Relaxed structures from a DFT study of these cases:
- Rh (Fm-3m)
- pseudomorphic Rh on Ir(111)

They can include metastable forms and reference structures, such as a clean host or a free molecule. Learned potentials proposed many of the starting structures, and made any amorphous part.

Whole layers (Ir8Rh, net moment 0.3 μB), relaxed in r2SCAN+rVV10 with the first 2 atoms held:
9
Lattice="2.7111 0 0 1.3555 2.3478 0 0 0 37.5" pbc="T T F"
Ir 1.355 0.783 2
Ir 2.711 1.565 4.214
Ir 0 0 6.408
Ir 1.355 0.782 8.63
Ir 2.711 1.565 10.845
Ir 4.066 2.347 13.06
Ir 1.355 0.782 15.285
Ir 2.71 1.565 17.474
Rh 4.066 2.347 19.629

Whole layers (Ir8Rh, net moment 0.5 μB), relaxed in r2SCAN+rVV10 with the first 2 atoms held:
9
Lattice="2.7111 0 0 1.3555 2.3478 0 0 0 37.5" pbc="T T F"
Ir 1.355 0.783 2
Ir 2.711 1.565 4.214
Ir 0 0 6.407
Ir 1.355 0.782 8.63
Ir 2.71 1.565 10.846
Ir 4.066 2.347 13.06
Ir 1.354 0.782 15.277
Ir 2.71 1.565 17.473
Rh 1.355 0.782 19.649

Whole layers (Ir8Rh), relaxed in PBEsol with the first 2 atoms held:
9
Lattice="2.7085 0 0 1.3542 2.3456 0 0 0 37.4648" pbc="T T F"
Ir 1.354 0.782 1.998
Ir 2.708 1.564 4.21
Ir 4.06 2.344 6.403
Ir 1.349 0.779 8.622
Ir 2.702 1.56 10.836
Ir 4.054 2.34 13.05
Ir 1.344 0.776 15.271
Ir 2.698 1.557 17.46
Rh 4.052 2.339 19.606

Whole layers (Ir8Rh), relaxed in rev-vdW-DF2 with the first 2 atoms held:
9
Lattice="2.7288 0 0 1.3644 2.3632 0 0 0 37.7456" pbc="T T F"
Ir 1.364 0.788 2.013
Ir 2.729 1.575 4.241
Ir 0 0 6.45
Ir 1.364 0.787 8.685
Ir 2.728 1.575 10.915
Ir 4.092 2.363 13.145
Ir 1.363 0.787 15.382
Ir 2.728 1.575 17.588
Rh 4.092 2.362 19.753

Whole layers (Ir8Rh), relaxed in RPBE with the first 2 atoms held:
9
Lattice="2.7481 0 0 1.374 2.3799 0 0 0 38.0126" pbc="T T F"
Ir 1.374 0.793 2.027
Ir 2.748 1.587 4.271
Ir 0 0 6.493
Ir 1.374 0.793 8.745
Ir 2.748 1.586 10.991
Ir 4.122 2.38 13.236
Ir 1.373 0.793 15.49
Ir 2.748 1.586 17.708
Rh 1.374 2.38 19.896

Whole layers (Ir8Rh2, net moment 0.6 μB), relaxed in r2SCAN+rVV10 with the first 2 atoms held:
10
Lattice="2.7111 0 0 1.3555 2.3478 0 0 0 37.5" pbc="T T F"
Ir 1.355 0.783 2
Ir 2.711 1.565 4.214
Ir 0 0 6.408
Ir 1.356 0.783 8.63
Ir 2.711 1.565 10.844
Ir 0 0 13.059
Ir 1.356 0.783 15.273
Ir 2.712 1.565 17.487
Rh 0.001 0 19.666
Rh 1.356 0.783 21.807

Whole layers (Ir8Rh2, net moment 1.1 μB), relaxed in r2SCAN+rVV10 with the first 2 atoms held:
10
Lattice="2.7111 0 0 1.3555 2.3478 0 0 0 37.5" pbc="T T F"
Ir 1.355 0.783 2
Ir 2.711 1.565 4.214
Ir 0 0 6.407
Ir 1.355 0.782 8.63
Ir 2.711 1.565 10.843
Ir 1.355 2.347 13.06
Ir 1.355 0.782 15.275
Ir 2.711 1.564 17.48
Rh 1.355 2.347 19.664
Rh 2.71 1.564 21.826

Whole layers (Ir8Rh2), relaxed in PBEsol with the first 2 atoms held:
10
Lattice="2.7085 0 0 1.3542 2.3456 0 0 0 37.4648" pbc="T T F"
Ir 1.354 0.782 1.998
Ir 2.708 1.564 4.21
Ir 2.708 0 6.402
Ir 1.354 0.782 8.621
Ir 2.708 1.564 10.832
Ir 2.708 0 13.046
Ir 1.353 0.782 15.258
Ir 2.708 1.564 17.469
Rh 2.708 0 19.643
Rh 1.354 0.782 21.771

Whole layers (Ir8Rh2), relaxed in rev-vdW-DF2 with the first 2 atoms held:
10
Lattice="2.7288 0 0 1.3644 2.3632 0 0 0 37.7456" pbc="T T F"
Ir 1.364 0.788 2.013
Ir 2.729 1.575 4.241
Ir 0.003 0.002 6.45
Ir 1.371 0.792 8.685
Ir 2.737 1.582 10.914
Ir 0.011 0.008 13.144
Ir 1.377 0.797 15.372
Ir 2.743 1.585 17.601
Rh 0.015 0.01 19.792
Rh 1.38 0.798 21.941

Whole layers (Ir8Rh2), relaxed in RPBE with the first 2 atoms held:
10
Lattice="2.7481 0 0 1.374 2.3799 0 0 0 38.0126" pbc="T T F"
Ir 1.374 0.793 2.027
Ir 2.748 1.587 4.271
Ir 0 0 6.493
Ir 1.374 0.793 8.745
Ir 2.749 1.587 10.989
Ir 0.001 0.001 13.235
Ir 1.375 0.794 15.479
Ir 2.749 1.587 17.722
Rh 0.001 0.001 19.934
Rh 1.376 0.794 22.112

Whole layers (Ir8Rh3, net moment 0.5 μB), relaxed in r2SCAN+rVV10 with the first 2 atoms held:
11
Lattice="2.7111 0 0 1.3555 2.3478 0 0 0 37.5" pbc="T T F"
Ir 1.355 0.783 2
Ir 2.711 1.565 4.214
Ir 0 0 6.407
Ir 1.355 0.782 8.63
Ir 2.711 1.565 10.843
Ir 2.71 0 13.058
Ir 1.355 0.782 15.273
Ir 2.71 1.565 17.477
Rh 4.066 2.348 19.679
Rh 1.355 0.782 21.846
Rh 2.71 1.565 23.976

Whole layers (Ir8Rh3, net moment 1.3 μB), relaxed in r2SCAN+rVV10 with the first 2 atoms held:
11
Lattice="2.7111 0 0 1.3555 2.3478 0 0 0 37.5" pbc="T T F"
Ir 1.355 0.783 2
Ir 2.711 1.565 4.214
Ir 0.001 0 6.407
Ir 1.357 0.782 8.63
Ir 2.713 1.565 10.844
Ir 1.358 2.347 13.06
Ir 1.358 0.782 15.275
Ir 2.714 1.565 17.48
Rh 1.359 2.347 19.674
Rh 1.359 0.782 21.849
Rh 1.359 2.347 23.998

Whole layers (Ir8Rh3), relaxed in PBEsol with the first 2 atoms held:
11
Lattice="2.7085 0 0 1.3542 2.3456 0 0 0 37.4648" pbc="T T F"
Ir 1.354 0.782 1.998
Ir 2.708 1.564 4.21
Ir 0 0 6.401
Ir 1.354 0.782 8.621
Ir 2.708 1.563 10.833
Ir 4.062 2.345 13.046
Ir 1.353 0.782 15.258
Ir 2.707 1.563 17.461
Rh 2.707 0 19.657
Rh 1.353 0.782 21.819
Rh 2.707 1.564 23.938

Whole layers (Ir8Rh3), relaxed in rev-vdW-DF2 with the first 2 atoms held:
11
Lattice="2.7288 0 0 1.3644 2.3632 0 0 0 37.7456" pbc="T T F"
Ir 1.364 0.788 2.013
Ir 2.729 1.575 4.241
Ir 2.728 0 6.449
Ir 1.364 0.788 8.685
Ir 2.728 1.575 10.913
Ir 4.092 2.363 13.143
Ir 1.363 0.787 15.372
Ir 2.728 1.575 17.591
Rh 4.092 2.363 19.806
Rh 1.364 0.787 21.985
Rh 2.728 1.575 24.125

Whole layers (Ir8Rh3), relaxed in RPBE with the first 2 atoms held:
11
Lattice="2.7481 0 0 1.374 2.3799 0 0 0 38.0126" pbc="T T F"
Ir 1.374 0.793 2.027
Ir 2.748 1.587 4.271
Ir 2.748 0 6.492
Ir 1.373 0.793 8.745
Ir 2.747 1.586 10.989
Ir 4.121 2.38 13.235
Ir 1.373 0.793 15.48
Ir 2.747 1.586 17.713
Rh 4.121 2.38 19.951
Rh 1.373 0.793 22.158
Rh 2.747 1.586 24.327

Whole layers (Ir8Rh), relaxed in r2SCAN+rVV10 with the first 2 atoms held:
9
Lattice="2.7111 0 0 1.3555 2.3478 0 0 0 37.5" pbc="T T F"
Ir 1.355 0.783 2
Ir 2.711 1.565 4.214
Ir 4.065 2.347 6.408
Ir 1.353 0.781 8.629
Ir 2.708 1.563 10.845
Ir 4.062 2.345 13.061
Ir 1.351 0.78 15.272
Rh 2.706 1.563 17.463
Ir 4.062 2.345 19.611

Whole layers (Ir8Rh), relaxed in r2SCAN+rVV10 with the first 2 atoms held:
9
Lattice="2.7111 0 0 1.3555 2.3478 0 0 0 37.5" pbc="T T F"
Ir 1.355 0.783 2
Ir 2.711 1.565 4.214
Ir 0.001 0 6.407
Ir 1.357 0.783 8.629
Ir 2.713 1.567 10.847
Ir 0.003 0.002 13.06
Ir 1.359 0.785 15.264
Rh 2.715 1.567 17.463
Ir 1.359 0.785 19.63

Whole layers (Ir8Rh), relaxed in PBEsol with the first 2 atoms held:
9
Lattice="2.7085 0 0 1.3542 2.3456 0 0 0 37.4648" pbc="T T F"
Ir 1.354 0.782 1.998
Ir 2.708 1.564 4.21
Ir 0.001 0.001 6.402
Ir 1.356 0.783 8.62
Ir 2.711 1.565 10.834
Ir 0.003 0.002 13.048
Ir 1.357 0.784 15.255
Rh 2.711 1.565 17.442
Ir 0.003 0.002 19.584

Whole layers (Ir8Rh), relaxed in rev-vdW-DF2 with the first 2 atoms held:
9
Lattice="2.7288 0 0 1.3644 2.3632 0 0 0 37.7456" pbc="T T F"
Ir 1.364 0.788 2.013
Ir 2.729 1.575 4.241
Ir 0.001 0 6.45
Ir 1.366 0.788 8.685
Ir 2.731 1.576 10.916
Ir 0.002 0.001 13.147
Ir 1.367 0.789 15.372
Rh 2.731 1.577 17.575
Ir 0.003 0.001 19.737

Whole layers (Ir8Rh), relaxed in RPBE with the first 2 atoms held:
9
Lattice="2.7481 0 0 1.374 2.3799 0 0 0 38.0126" pbc="T T F"
Ir 1.374 0.793 2.027
Ir 2.748 1.587 4.271
Ir 4.121 2.379 6.494
Ir 1.372 0.792 8.745
Ir 2.745 1.585 10.992
Ir 4.118 2.378 13.237
Ir 1.37 0.791 15.477
Rh 2.744 1.584 17.703
Ir 4.117 2.377 19.886
